Relaxed point defects in LiCs2Ge3Sb (P213)

Each is one defect in a periodic cell, named by the atoms that it adds and removes. Nearby atoms may have rearranged, and its site needn't be the most stable one. Unless it was free, the lattice is the bulk crystal's, which may come from another functional.

Cs in place of one Ge atom (Cs17Ge23Li8Sb8, charge +3), loosely relaxed in r2SCAN:
56
Lattice="9.817 9.817 0 9.817 0 -9.817 0 9.817 -9.817" pbc="T T T"
Ge 15.617 15.762 -18.778
Ge 13.85 13.951 -18.69
Sb 10.361 11.063 -18.352
Ge 18.11 19.322 -18.33
Li 12.504 12.423 -17.116
Li 16.962 17.24 -17.137
Ge 13.981 10.787 -15.781
Sb 18.765 15.659 -15.769
Ge 10.787 13.72 -15.66
Ge 15.538 18.774 -15.614
Cs 14.987 14.496 -14.997
Cs 9.773 9.782 -14.582
Ge 15.794 10.748 -13.987
Ge 5.836 10.776 -13.879
Ge 10.771 5.744 -13.789
Sb 13.794 8.973 -13.81
Ge 9.046 13.654 -13.84
Ge 18.844 13.76 -13.832
Ge 10.79 15.414 -13.657
Sb 13.616 18.871 -13.632
Li 13.079 16.299 -12.955
Li 17.196 12.311 -12.492
Li 7.461 12.165 -12.398
Cs 7.354 7.283 -12.298
Li 12.206 7.265 -12.251
Cs 12.355 12.199 -12.26
Cs 10.919 18.109 -11.155
Ge 8.878 10.61 -10.856
Ge 10.634 8.766 -10.84
Sb 5.903 13.796 -10.794
Ge 13.774 5.891 -10.692
Sb 15.639 13.779 -10.679
Ge 13.698 15.717 -10.558
Ge 18.249 11.118 -10.335
Cs 9.824 5.078 -9.801
Cs 5.173 9.844 -9.79
Cs 14.54 9.779 -9.782
Cs 9.826 14.351 -9.806
Ge 8.841 8.811 -9.062
Sb 10.785 10.658 -8.945
Ge 5.702 5.914 -8.827
Ge 13.724 13.93 -8.793
Li 7.306 7.422 -7.468
Cs 7.438 12.216 -7.412
Cs 12.34 7.322 -7.308
Li 12.327 12.336 -7.32
Cs 2.553 7.328 -7.117
Cs 7.007 2.86 -6.944
Ge 5.89 8.925 -5.911
Sb 8.982 5.925 -5.794
Ge 13.812 10.814 -5.838
Ge 10.859 13.747 -5.754
Cs 9.795 9.925 -5.212
Cs 4.779 4.958 -4.811
Cs 7.125 7.312 -2.521
Cs 2.481 2.687 -2.352

Cs in place of one Ge atom (Cs17Ge23Li8Sb8, charge -1), loosely relaxed in r2SCAN:
56
Lattice="9.817 9.817 0 9.817 0 -9.817 0 9.817 -9.817" pbc="T T T"
Sb 10.711 10.574 -18.75
Ge 18.356 18.787 -18.792
Ge 13.664 13.847 -18.669
Ge 15.435 15.645 -18.696
Li 17.072 17.201 -17.383
Li 12.138 12.243 -17.202
Ge 13.852 10.848 -15.677
Sb 18.664 15.634 -15.687
Ge 15.722 18.707 -15.744
Ge 10.704 13.658 -15.606
Cs 14.855 14.526 -15.049
Cs 9.707 9.908 -14.912
Ge 6.015 10.776 -14.054
Ge 15.701 10.846 -13.908
Ge 18.755 13.684 -13.802
Ge 11.198 15.332 -13.811
Ge 10.694 5.672 -13.716
Sb 13.78 8.975 -13.73
Ge 9.156 13.863 -13.595
Sb 13.757 18.94 -13.564
Li 13.395 16.29 -12.641
Li 7.491 12.22 -12.431
Cs 7.42 7.458 -12.336
Li 17.209 12.241 -12.259
Li 12.136 7.25 -12.231
Cs 12.234 12.161 -12.206
Cs 10.749 18.026 -11.702
Sb 15.303 14.223 -11.01
Ge 10.59 8.775 -10.782
Ge 8.84 10.645 -10.804
Sb 5.75 13.72 -10.771
Ge 13.627 5.813 -10.655
Ge 18.422 10.83 -10.609
Ge 13.397 16.124 -10.056
Cs 9.641 4.823 -9.726
Cs 4.865 9.828 -9.7
Cs 14.797 10.039 -9.702
Cs 9.816 14.621 -9.71
Ge 8.798 8.856 -9
Sb 10.767 10.691 -8.903
Ge 5.719 5.896 -8.776
Ge 13.738 13.948 -8.834
Cs 7.436 2.541 -7.358
Li 7.292 7.431 -7.37
Cs 7.357 12.218 -7.434
Cs 12.371 7.38 -7.257
Li 12.388 12.356 -7.269
Cs 2.351 7.45 -6.956
Ge 5.834 9.023 -5.856
Ge 13.943 10.715 -5.925
Ge 10.792 13.737 -5.724
Sb 9.073 6.027 -5.619
Cs 9.743 10.008 -5.066
Cs 4.93 4.796 -4.912
Cs 2.287 2.545 -2.259
Cs 7.059 7.391 -2.271

Cs in place of one Ge atom (Cs17Ge23Li8Sb8, charge +2, atomic moments summing to 0.4 μB), relaxed in r2SCAN:
56
Lattice="9.817 9.817 0 9.817 0 -9.817 0 9.817 -9.817" pbc="T T T"
Sb 10.726 10.559 -18.782
Ge 13.733 13.881 -18.695
Ge 15.502 15.699 -18.731
Ge 18.222 19.158 -18.534
Li 12.304 12.297 -17.179
Li 16.986 17.225 -17.226
Ge 13.91 10.81 -15.727
Ge 10.649 13.611 -15.678
Sb 18.69 15.634 -15.711
Ge 15.612 18.805 -15.673
Cs 14.881 14.503 -15.082
Cs 9.755 9.866 -14.722
Ge 5.899 10.812 -13.928
Ge 15.708 10.801 -13.92
Ge 11.253 15.22 -13.866
Sb 13.753 8.965 -13.784
Ge 18.785 13.712 -13.802
Ge 10.719 5.697 -13.747
Ge 9.164 13.827 -13.628
Sb 13.765 18.801 -13.642
Li 13.409 16.165 -12.656
Li 7.505 12.22 -12.39
Cs 7.452 7.397 -12.332
Li 17.107 12.355 -12.349
Li 12.16 7.25 -12.244
Cs 12.272 12.117 -12.236
Cs 10.655 17.903 -11.756
Sb 15.3 14.183 -10.957
Ge 10.612 8.753 -10.81
Ge 8.85 10.604 -10.837
Sb 5.821 13.758 -10.778
Ge 13.684 5.845 -10.673
Ge 18.328 10.957 -10.446
Ge 13.437 16.009 -10.116
Cs 9.767 4.95 -9.756
Cs 5.03 9.802 -9.735
Cs 14.597 9.905 -9.738
Cs 9.844 14.406 -9.727
Ge 8.82 8.825 -9.028
Sb 10.775 10.668 -8.943
Ge 5.71 5.916 -8.755
Ge 13.759 13.924 -8.758
Li 7.342 7.415 -7.374
Cs 7.353 12.222 -7.447
Cs 12.351 7.356 -7.294
Li 12.319 12.337 -7.294
Cs 7.226 2.831 -7.071
Cs 2.424 7.384 -6.983
Ge 5.863 8.978 -5.864
Ge 13.841 10.798 -5.837
Ge 10.8 13.737 -5.735
Sb 9.114 6.049 -5.596
Cs 9.729 10.031 -5.238
Cs 4.788 4.915 -4.845
Cs 2.472 2.588 -2.394
Cs 6.968 7.329 -2.42

Cs in place of one Sb atom (Cs17Ge24Li8Sb7, charge +2), relaxed in r2SCAN:
56
Lattice="9.817 9.817 0 9.817 0 -9.817 0 9.817 -9.817" pbc="T T T"
Ge 18.411 18.466 -19.096
Ge 13.563 13.89 -18.746
Ge 15.425 15.659 -18.646
Cs 11.254 11.23 -18.317
Li 16.999 17.214 -17.284
Li 13.074 13.108 -16.325
Ge 13.832 10.657 -15.911
Ge 15.681 18.815 -15.689
Ge 10.613 13.497 -15.631
Sb 18.726 15.722 -15.65
Cs 9.753 9.777 -14.48
Cs 14.973 14.986 -14.492
Ge 15.634 10.844 -14.073
Sb 13.77 8.938 -13.853
Ge 5.894 10.819 -13.937
Ge 10.902 15.393 -13.901
Ge 18.832 13.773 -13.761
Ge 10.808 5.717 -13.742
Ge 9.001 13.768 -13.718
Sb 13.809 18.757 -13.73
Li 17.22 12.183 -12.462
Li 7.426 12.205 -12.365
Li 12.164 17.006 -12.262
Li 12.184 7.297 -12.239
Cs 7.414 7.374 -12.172
Cs 12.317 12.267 -12.196
Ge 18.474 10.36 -11.006
Ge 10.348 18.419 -10.956
Ge 10.668 8.853 -10.785
Ge 8.865 10.669 -10.804
Ge 13.716 5.883 -10.683
Sb 5.776 13.714 -10.682
Sb 15.68 13.767 -10.732
Ge 13.737 15.673 -10.662
Cs 9.781 5.168 -9.862
Cs 5.177 9.726 -9.845
Cs 14.65 9.771 -9.824
Cs 9.794 14.653 -9.83
Ge 8.845 8.859 -9.021
Ge 5.7 5.884 -8.858
Sb 10.742 10.736 -8.876
Ge 13.748 13.896 -8.863
Li 7.288 7.406 -7.493
Cs 7.158 2.519 -7.298
Cs 2.504 7.162 -7.256
Cs 12.303 7.391 -7.259
Cs 7.412 12.328 -7.292
Li 12.348 12.37 -7.289
Sb 8.925 5.79 -5.902
Ge 5.897 8.96 -5.926
Ge 13.866 10.781 -5.88
Ge 10.781 13.768 -5.758
Cs 9.785 9.786 -4.96
Cs 4.861 4.862 -4.947
Cs 7.109 7.081 -2.665
Cs 2.517 2.496 -2.625

Cs in place of one Sb atom (Cs17Ge24Li8Sb7, charge -2), relaxed in r2SCAN:
56
Lattice="9.817 9.817 0 9.817 0 -9.817 0 9.817 -9.817" pbc="T T T"
Ge 18.772 18.819 -18.735
Cs 11.178 11.539 -18.592
Ge 13.681 13.923 -18.612
Ge 15.55 15.751 -18.626
Li 17.196 17.326 -17.443
Li 13.036 12.922 -16.236
Ge 13.472 10.37 -16.025
Ge 10.542 13.396 -15.654
Sb 18.665 15.651 -15.653
Ge 15.682 18.768 -15.737
Cs 9.758 9.702 -14.778
Cs 14.947 14.994 -14.551
Ge 15.319 11.151 -14.336
Ge 5.909 10.785 -13.977
Ge 11.008 15.335 -13.965
Sb 13.872 8.959 -13.764
Sb 13.79 18.747 -13.763
Ge 10.772 5.707 -13.74
Ge 9.025 13.824 -13.668
Ge 18.808 13.734 -13.647
Li 17.245 12.004 -12.422
Li 7.42 12.221 -12.385
Li 12.194 7.286 -12.227
Cs 7.381 7.403 -12.199
Li 12.007 17.056 -12.212
Cs 12.251 12.248 -12.149
Ge 18.527 10.447 -10.979
Ge 10.624 8.835 -10.796
Ge 8.851 10.679 -10.815
Sb 15.709 13.737 -10.75
Ge 10.681 18.65 -10.828
Sb 5.797 13.8 -10.698
Ge 13.701 15.636 -10.728
Ge 13.725 5.929 -10.579
Cs 9.724 5.03 -9.906
Cs 4.829 9.697 -9.872
Cs 14.948 9.737 -9.864
Cs 9.731 14.929 -9.877
Ge 8.804 8.88 -9.021
Ge 5.694 5.921 -8.933
Sb 10.75 10.726 -8.887
Ge 13.778 13.912 -8.865
Li 7.253 7.455 -7.463
Cs 7.343 2.361 -7.4
Cs 2.301 7.21 -7.424
Cs 7.43 12.326 -7.37
Cs 12.3 7.398 -7.287
Li 12.352 12.398 -7.28
Ge 5.846 9.102 -5.966
Sb 8.951 5.794 -5.891
Ge 13.897 10.779 -5.918
Ge 10.744 13.707 -5.684
Cs 4.951 4.975 -4.913
Cs 9.739 9.76 -4.68
Cs 2.487 2.435 -2.496
Cs 7.424 7.285 -2.373

Cs in place of one Sb atom (Cs17Ge24Li8Sb7, charge +1, atomic moments summing to 0.3 μB), relaxed in r2SCAN:
56
Lattice="9.817 9.817 0 9.817 0 -9.817 0 9.817 -9.817" pbc="T T T"
Ge 18.616 18.651 -18.974
Ge 15.627 15.829 -18.794
Cs 11.492 11.519 -18.715
Ge 13.852 14.113 -18.293
Li 17.15 17.326 -17.297
Li 12.883 13.015 -16.059
Ge 13.59 10.481 -15.969
Ge 10.326 13.274 -15.734
Ge 15.687 18.801 -15.687
Sb 18.726 15.677 -15.649
Cs 9.765 9.713 -14.591
Cs 15.038 15.025 -14.558
Ge 15.373 11.036 -14.191
Ge 11.137 15.15 -14.151
Ge 5.895 10.811 -13.933
Sb 13.782 8.905 -13.801
Ge 18.822 13.724 -13.763
Ge 10.794 5.683 -13.721
Ge 9.033 13.833 -13.652
Sb 13.802 18.738 -13.742
Li 17.184 12.093 -12.488
Li 7.425 12.232 -12.341
Li 12.055 16.927 -12.315
Li 12.184 7.241 -12.172
Cs 7.408 7.365 -12.205
Cs 12.256 12.227 -12.133
Ge 18.533 10.523 -10.886
Ge 10.638 8.833 -10.77
Ge 8.835 10.645 -10.802
Sb 15.658 13.757 -10.784
Ge 10.544 18.486 -10.827
Ge 13.717 15.673 -10.709
Sb 5.691 13.634 -10.569
Ge 13.622 5.782 -10.532
Cs 5.114 9.61 -9.872
Cs 14.722 9.779 -9.855
Cs 9.678 5.133 -9.844
Cs 9.772 14.711 -9.819
Ge 8.803 8.835 -9.017
Ge 5.685 5.869 -8.899
Ge 13.729 13.892 -8.906
Sb 10.694 10.717 -8.848
Li 7.243 7.41 -7.455
Cs 7.137 2.419 -7.424
Cs 2.43 7.163 -7.339
Cs 12.309 7.468 -7.301
Cs 7.41 12.298 -7.293
Li 12.356 12.358 -7.306
Sb 8.965 5.793 -5.883
Ge 5.86 9.044 -5.909
Ge 13.884 10.779 -5.886
Ge 10.798 13.749 -5.748
Cs 4.933 4.911 -4.952
Cs 9.736 9.769 -4.85
Cs 2.518 2.463 -2.753
Cs 7.217 7.199 -2.55

Cs in place of one Sb atom (Cs17Ge24Li8Sb7, charge -1, atomic moments summing to 0.3 μB), relaxed in r2SCAN:
56
Lattice="9.817 9.817 0 9.817 0 -9.817 0 9.817 -9.817" pbc="T T T"
Ge 15.55 15.763 -18.66
Ge 18.79 18.838 -18.688
Cs 11.285 11.479 -18.608
Ge 13.713 13.947 -18.554
Li 17.175 17.32 -17.424
Li 13.054 12.875 -16.212
Ge 13.504 10.336 -16.039
Ge 10.564 13.433 -15.659
Sb 18.667 15.656 -15.655
Ge 15.676 18.784 -15.738
Cs 9.763 9.718 -14.761
Cs 14.908 15.017 -14.589
Ge 15.297 11.158 -14.334
Ge 5.919 10.797 -13.978
Ge 11.014 15.334 -13.961
Sb 13.857 8.957 -13.76
Sb 13.797 18.766 -13.761
Ge 10.767 5.702 -13.742
Ge 18.802 13.73 -13.7
Ge 9.026 13.814 -13.685
Li 17.209 12.013 -12.465
Li 7.424 12.224 -12.382
Li 12.189 7.274 -12.224
Cs 7.401 7.39 -12.212
Li 12.039 17.078 -12.214
Cs 12.245 12.242 -12.114
Ge 18.546 10.487 -10.98
Ge 10.501 18.574 -10.863
Ge 10.643 8.844 -10.797
Ge 8.854 10.671 -10.819
Sb 15.687 13.764 -10.766
Sb 5.776 13.768 -10.68
Ge 13.725 15.682 -10.722
Ge 13.695 5.894 -10.575
Cs 9.736 5.018 -9.901
Cs 4.934 9.708 -9.865
Cs 9.731 14.875 -9.871
Cs 14.931 9.735 -9.845
Ge 8.815 8.858 -9.033
Ge 5.69 5.91 -8.905
Sb 10.73 10.723 -8.871
Ge 13.751 13.927 -8.886
Li 7.26 7.447 -7.459
Cs 7.348 2.376 -7.393
Cs 2.293 7.207 -7.407
Cs 12.296 7.42 -7.282
Cs 7.434 12.326 -7.346
Li 12.352 12.396 -7.293
Sb 8.96 5.812 -5.882
Ge 5.883 9.084 -5.917
Ge 13.898 10.8 -5.912
Ge 10.758 13.723 -5.711
Cs 4.943 4.969 -4.929
Cs 9.737 9.776 -4.715
Cs 2.49 2.459 -2.53
Cs 7.336 7.27 -2.365

Li in place of one Ge atom (Cs16Ge23Li9Sb8, charge +1), relaxed in r2SCAN:
56
Lattice="9.817 9.817 0 9.817 0 -9.817 0 9.817 -9.817" pbc="T T T"
Sb 10.997 10.298 -18.889
Ge 18.386 18.938 -18.893
Ge 15.488 15.702 -18.66
Ge 13.697 13.924 -18.605
Li 17.059 17.279 -17.304
Li 12.162 12.322 -17.126
Ge 13.849 10.861 -15.714
Sb 18.746 15.699 -15.678
Ge 15.632 18.788 -15.699
Ge 11.109 14.198 -15.151
Cs 14.964 14.592 -14.891
Cs 9.824 9.876 -14.779
Ge 5.905 10.785 -13.948
Ge 15.678 10.822 -13.943
Sb 13.738 8.983 -13.781
Ge 18.828 13.74 -13.807
Ge 10.797 5.693 -13.733
Ge 9.033 13.79 -13.736
Sb 13.726 18.814 -13.727
Ge 10.346 15.866 -13.273
Li 12.789 16.369 -12.917
Li 7.442 12.219 -12.372
Li 17.262 12.192 -12.393
Cs 7.37 7.353 -12.252
Li 12.196 7.264 -12.217
Cs 12.273 12.241 -12.141
Li 10.85 18.307 -11.177
Ge 18.685 10.482 -10.942
Ge 10.631 8.804 -10.815
Ge 8.858 10.64 -10.843
Sb 15.612 13.857 -10.788
Sb 5.789 13.75 -10.698
Ge 13.687 5.862 -10.627
Ge 13.676 15.797 -10.566
Cs 9.835 4.848 -9.812
Cs 5.018 9.802 -9.775
Cs 14.68 9.846 -9.802
Cs 9.781 14.646 -9.717
Ge 8.816 8.837 -9.051
Ge 5.718 5.913 -8.856
Sb 10.739 10.703 -8.905
Ge 13.752 13.935 -8.848
Li 7.253 7.482 -7.437
Cs 7.414 2.599 -7.283
Cs 12.304 7.434 -7.314
Cs 7.413 12.221 -7.341
Li 12.344 12.369 -7.32
Cs 2.572 7.249 -7.103
Ge 5.807 9.023 -5.899
Ge 13.89 10.821 -5.904
Sb 8.944 5.971 -5.751
Ge 10.829 13.753 -5.742
Cs 9.762 9.898 -4.962
Cs 4.924 4.894 -4.851
Cs 2.495 2.544 -2.371
Cs 7.021 7.334 -2.385

Li in place of one Ge atom (Cs16Ge23Li9Sb8, charge -1), relaxed in r2SCAN:
56
Lattice="9.817 9.817 0 9.817 0 -9.817 0 9.817 -9.817" pbc="T T T"
Ge 18.789 18.499 -18.997
Sb 10.936 10.586 -18.85
Ge 13.684 13.977 -18.566
Ge 15.465 15.771 -18.618
Li 17.146 17.364 -17.351
Li 12.148 12.36 -17.1
Ge 13.888 10.891 -15.686
Sb 18.68 15.677 -15.65
Ge 15.611 18.72 -15.664
Ge 11.02 14.031 -15.298
Cs 9.828 9.838 -14.782
Cs 14.943 14.577 -14.835
Ge 5.933 10.778 -13.969
Ge 15.725 10.832 -13.913
Sb 13.78 8.983 -13.776
Ge 8.999 13.694 -13.797
Ge 18.798 13.729 -13.756
Ge 10.753 5.711 -13.728
Sb 13.676 18.902 -13.666
Ge 10.389 15.749 -13.451
Li 12.722 16.491 -12.889
Li 7.393 12.227 -12.344
Li 12.182 7.278 -12.229
Cs 7.293 7.362 -12.239
Li 17.332 12.123 -12.223
Cs 12.283 12.294 -12.158
Ge 18.795 10.488 -10.913
Li 10.895 18.418 -10.947
Ge 10.588 8.795 -10.821
Ge 8.841 10.658 -10.818
Sb 15.61 13.862 -10.79
Sb 5.77 13.814 -10.671
Ge 13.665 5.914 -10.591
Ge 13.546 15.816 -10.602
Cs 9.779 4.832 -9.818
Cs 14.867 9.887 -9.778
Cs 4.943 9.84 -9.737
Cs 9.764 14.687 -9.729
Ge 8.807 8.854 -9.023
Ge 5.625 5.98 -8.922
Sb 10.764 10.696 -8.915
Ge 13.708 13.969 -8.881
Cs 7.607 2.27 -7.512
Li 7.213 7.463 -7.462
Cs 7.432 12.234 -7.351
Cs 12.261 7.426 -7.269
Li 12.349 12.397 -7.302
Cs 2.431 7.366 -7.193
Sb 8.869 5.828 -5.86
Ge 5.838 9.042 -5.892
Ge 13.919 10.813 -5.917
Ge 10.788 13.757 -5.72
Cs 4.946 4.857 -4.97
Cs 9.748 9.857 -4.901
Cs 2.43 2.577 -2.348
Cs 7.2 7.389 -2.333

Li in place of one Ge atom (Cs16Ge23Li9Sb8, charge -3), relaxed in r2SCAN:
56
Lattice="9.817 9.817 0 9.817 0 -9.817 0 9.817 -9.817" pbc="T T T"
Sb 10.595 10.979 -18.87
Ge 13.825 13.906 -18.578
Ge 15.607 15.701 -18.643
Li 17.405 17.395 -17.62
Li 12.325 12.255 -17.145
Ge 15.706 18.794 -15.866
Sb 18.663 15.696 -15.627
Ge 13.981 10.911 -15.506
Ge 10.857 13.841 -15.545
Cs 9.825 9.897 -15.047
Cs 14.682 14.799 -14.521
Ge 5.929 10.793 -14.086
Sb 13.837 18.728 -13.869
Ge 9.047 13.808 -13.763
Ge 10.771 15.657 -13.752
Sb 13.84 8.927 -13.692
Ge 15.82 10.786 -13.672
Ge 18.657 13.605 -13.704
Ge 10.661 5.572 -13.649
Li 7.481 12.142 -12.451
Cs 7.297 7.368 -12.265
Li 12.167 7.176 -12.236
Cs 12.282 12.35 -12.215
Li 11.786 17.518 -12.206
Li 17.779 11.475 -11.449
Ge 8.833 10.579 -10.851
Sb 15.79 13.684 -10.864
Ge 10.618 8.762 -10.783
Sb 5.879 13.736 -10.703
Ge 13.774 5.845 -10.607
Ge 13.065 16.157 -10.435
Cs 9.724 4.932 -9.836
Cs 14.586 9.925 -9.801
Cs 9.801 14.582 -9.806
Cs 4.708 9.776 -9.733
Li 10.945 18.082 -9.62
Ge 18.295 9.359 -9.484
Ge 5.503 6.043 -9.24
Ge 13.649 14.025 -9.148
Ge 8.789 8.817 -9.014
Sb 10.717 10.711 -8.912
Cs 7.216 2.628 -7.46
Li 7.029 7.392 -7.536
Cs 12.287 7.317 -7.303
Li 12.411 12.563 -7.33
Cs 7.323 12.313 -7.235
Cs 2.68 7.058 -6.791
Ge 13.905 10.808 -6.007
Sb 8.831 5.842 -5.91
Ge 5.931 9.062 -5.776
Ge 10.675 13.68 -5.693
Cs 9.803 9.83 -5.123
Cs 5.048 4.826 -4.768
Cs 2.573 2.507 -2.485
Cs 7.405 7.34 -2.379
Ge 10.028 9.831 -1.637

Li in place of one Ge atom (Cs16Ge23Li9Sb8, charge +2, atomic moments summing to 0.4 μB), loosely relaxed in r2SCAN:
56
Lattice="9.817 9.817 0 9.817 0 -9.817 0 9.817 -9.817" pbc="T T T"
Ge 13.713 13.923 -18.671
Ge 15.507 15.737 -18.678
Ge 18.289 19.11 -18.601
Li 17.017 17.26 -17.183
Li 12.322 12.398 -17.022
Ge 13.932 10.808 -15.71
Sb 18.779 15.7 -15.677
Ge 15.571 18.774 -15.623
Ge 11.164 14.144 -15.209
Cs 15.106 14.487 -15.074
Cs 9.787 9.837 -14.672
Ge 15.758 10.803 -13.934
Ge 5.812 10.734 -13.838
Ge 9.076 13.732 -13.801
Ge 18.841 13.769 -13.774
Ge 10.804 5.723 -13.719
Sb 13.8 8.986 -13.736
Sb 13.656 18.72 -13.653
Ge 10.441 15.764 -13.296
Li 13.033 15.948 -13.106
Li 7.458 12.203 -12.378
Li 17.17 12.357 -12.377
Cs 7.358 7.407 -12.291
Li 12.192 7.299 -12.204
Cs 12.198 12.175 -12.176
Li 11.646 17.698 -11.603
Sb 15.333 14.065 -10.979
Ge 10.618 8.805 -10.802
Ge 8.852 10.646 -10.806
Ge 13.73 5.883 -10.662
Sb 5.852 13.783 -10.709
Ge 18.369 10.95 -10.489
Ge 13.44 15.975 -10.462
Cs 9.772 5.02 -9.861
Cs 14.594 9.879 -9.78
Sb 1.049 9.869 -9.699
Cs 5.042 9.881 -9.74
Cs 9.755 14.605 -9.684
Ge 8.817 8.831 -9.029
Ge 5.624 6 -8.936
Sb 10.755 10.688 -8.887
Ge 13.641 14.021 -8.88
Li 7.259 7.44 -7.451
Cs 7.504 12.148 -7.363
Cs 12.324 7.421 -7.334
Li 12.344 12.376 -7.299
Cs 7.029 2.78 -7.173
Cs 2.535 7.342 -7.053
Sb 9.024 5.956 -5.773
Ge 5.877 8.963 -5.847
Ge 13.793 10.771 -5.796
Ge 10.848 13.758 -5.71
Cs 9.794 9.894 -4.916
Cs 4.854 5 -4.757
Cs 2.533 2.586 -2.434
Cs 7.184 7.399 -2.382

Li in place of one Ge atom (Cs16Ge23Li9Sb8, charge -2, atomic moments summing to 0.2 μB), relaxed in r2SCAN:
56
Lattice="9.817 9.817 0 9.817 0 -9.817 0 9.817 -9.817" pbc="T T T"
Sb 10.602 10.977 -18.864
Ge 13.844 13.9 -18.572
Ge 15.631 15.698 -18.649
Li 17.389 17.531 -17.736
Li 12.302 12.279 -17.153
Ge 15.713 18.767 -15.84
Sb 18.684 15.743 -15.708
Ge 13.96 10.906 -15.532
Ge 10.889 13.823 -15.524
Cs 9.829 9.896 -14.955
Cs 14.764 14.758 -14.637
Ge 5.929 10.77 -14.067
Ge 18.695 13.681 -13.76
Sb 13.855 18.686 -13.822
Ge 10.691 5.645 -13.721
Sb 13.861 8.928 -13.699
Ge 15.808 10.811 -13.723
Ge 9.073 13.774 -13.749
Ge 10.808 15.614 -13.706
Li 7.454 12.168 -12.459
Li 12.193 7.18 -12.232
Cs 7.322 7.333 -12.246
Cs 12.294 12.295 -12.221
Li 11.761 17.479 -12.019
Li 17.77 11.536 -11.687
Ge 8.817 10.588 -10.877
Ge 10.604 8.763 -10.821
Sb 15.642 13.808 -10.825
Sb 5.875 13.741 -10.716
Ge 13.774 5.843 -10.596
Ge 13.455 15.826 -10.608
Cs 9.794 4.901 -9.847
Cs 14.517 9.859 -9.795
Cs 9.818 14.495 -9.811
Cs 4.646 9.786 -9.712
Ge 18.075 9.737 -9.628
Li 10.408 18.101 -9.417
Ge 8.773 8.815 -9.06
Ge 5.585 5.952 -8.965
Sb 10.696 10.691 -8.935
Ge 13.695 13.929 -8.94
Li 7.147 7.437 -7.467
Cs 7.239 2.641 -7.368
Cs 12.305 7.301 -7.292
Cs 7.339 12.301 -7.268
Li 12.349 12.429 -7.281
Cs 2.685 7.161 -6.915
Ge 13.881 10.749 -5.955
Sb 8.902 5.863 -5.843
Ge 5.933 9.084 -5.797
Ge 10.696 13.732 -5.74
Cs 9.826 9.847 -5.134
Cs 5.025 4.844 -4.811
Cs 2.581 2.535 -2.533
Cs 7.403 7.337 -2.375
Ge 10.038 9.817 -1.629

Li in place of one Sb atom (Cs16Ge24Li9Sb7, charge +2), loosely relaxed in r2SCAN:
56
Lattice="9.817 9.817 0 9.817 0 -9.817 0 9.817 -9.817" pbc="T T T"
Ge 13.519 13.717 -18.692
Ge 18.871 18.962 -18.72
Ge 15.37 15.531 -18.496
Li 11.623 11.668 -17.776
Li 17.061 17.273 -17.216
Ge 13.481 10.404 -16.158
Li 13.174 13.062 -16.026
Ge 10.478 13.266 -15.848
Ge 15.657 18.848 -15.658
Sb 18.743 15.671 -15.639
Cs 9.728 9.703 -14.587
Cs 15.059 15.124 -14.466
Ge 15.189 11.228 -14.41
Ge 11.199 15.126 -14.207
Sb 13.721 9.024 -13.855
Ge 5.864 10.836 -13.891
Ge 9.135 13.705 -13.768
Ge 18.825 13.715 -13.761
Ge 10.799 5.678 -13.706
Sb 13.758 18.777 -13.728
Li 17.092 12.114 -12.595
Li 7.481 12.205 -12.356
Li 12.106 16.92 -12.325
Li 12.199 7.267 -12.191
Cs 7.447 7.406 -12.12
Cs 12.256 12.245 -12.104
Ge 18.583 10.499 -10.903
Ge 8.871 10.644 -10.779
Sb 15.683 13.755 -10.754
Ge 10.486 18.572 -10.831
Ge 10.667 8.825 -10.747
Ge 13.74 15.663 -10.696
Ge 13.664 5.802 -10.561
Sb 5.767 13.689 -10.641
Cs 9.745 5.024 -9.853
Cs 5.057 9.72 -9.873
Cs 14.632 9.802 -9.766
Cs 9.836 14.612 -9.809
Ge 8.841 8.844 -8.984
Ge 5.693 5.88 -8.88
Ge 13.749 13.89 -8.888
Sb 10.743 10.717 -8.841
Cs 2.413 7.145 -7.354
Li 7.251 7.428 -7.438
Cs 7.16 2.462 -7.337
Cs 12.319 7.421 -7.306
Cs 7.45 12.315 -7.334
Li 12.356 12.379 -7.299
Ge 5.81 9.121 -5.965
Sb 9.016 5.738 -5.935
Ge 13.856 10.827 -5.849
Ge 10.813 13.735 -5.721
Cs 4.836 4.871 -4.967
Cs 9.794 9.816 -4.97
Cs 7.158 7.124 -2.598
Cs 2.482 2.477 -2.517

Li in place of one Sb atom (Cs16Ge24Li9Sb7, charge -2), relaxed in r2SCAN:
56
Lattice="9.817 9.817 0 9.817 0 -9.817 0 9.817 -9.817" pbc="T T T"
Li 10.865 10.9 -18.751
Ge 13.583 13.789 -18.804
Ge 15.395 15.604 -18.57
Ge 18.883 18.951 -18.509
Li 17.147 17.3 -17.488
Li 12.525 12.503 -16.877
Ge 13.846 10.702 -15.762
Ge 15.672 18.727 -15.781
Sb 18.632 15.649 -15.668
Ge 10.7 13.648 -15.599
Cs 9.783 9.776 -14.745
Cs 14.733 14.729 -14.658
Ge 5.922 10.72 -13.998
Ge 15.707 10.851 -13.973
Ge 10.73 5.703 -13.753
Sb 13.868 8.899 -13.752
Ge 10.862 15.474 -13.79
Sb 13.788 18.697 -13.811
Ge 9.022 13.75 -13.705
Ge 18.79 13.712 -13.749
Li 7.426 12.159 -12.404
Li 17.343 12.036 -12.285
Cs 7.333 7.332 -12.249
Li 12.159 7.265 -12.242
Cs 12.268 12.226 -12.203
Li 11.994 17.175 -12.156
Ge 10.622 8.794 -10.793
Ge 8.84 10.628 -10.826
Sb 15.638 13.766 -10.753
Ge 13.704 5.875 -10.661
Ge 18.789 10.74 -10.705
Sb 5.821 13.779 -10.748
Ge 13.678 15.701 -10.713
Ge 10.826 18.822 -10.641
Cs 9.716 4.882 -9.876
Cs 4.865 9.715 -9.838
Cs 14.949 9.816 -9.818
Cs 9.851 14.923 -9.795
Ge 8.797 8.832 -9.037
Ge 5.653 5.921 -8.912
Sb 10.733 10.703 -8.893
Ge 13.703 13.948 -8.87
Li 7.245 7.416 -7.487
Cs 7.427 2.417 -7.341
Cs 12.231 7.349 -7.292
Cs 2.384 7.428 -7.303
Cs 7.391 12.252 -7.326
Li 12.346 12.371 -7.29
Ge 5.916 8.995 -5.884
Ge 13.907 10.764 -5.929
Sb 8.869 5.84 -5.804
Ge 10.764 13.75 -5.739
Cs 4.915 4.935 -4.895
Cs 9.762 9.777 -4.64
Cs 2.44 2.381 -2.426
Cs 7.544 7.474 -2.176
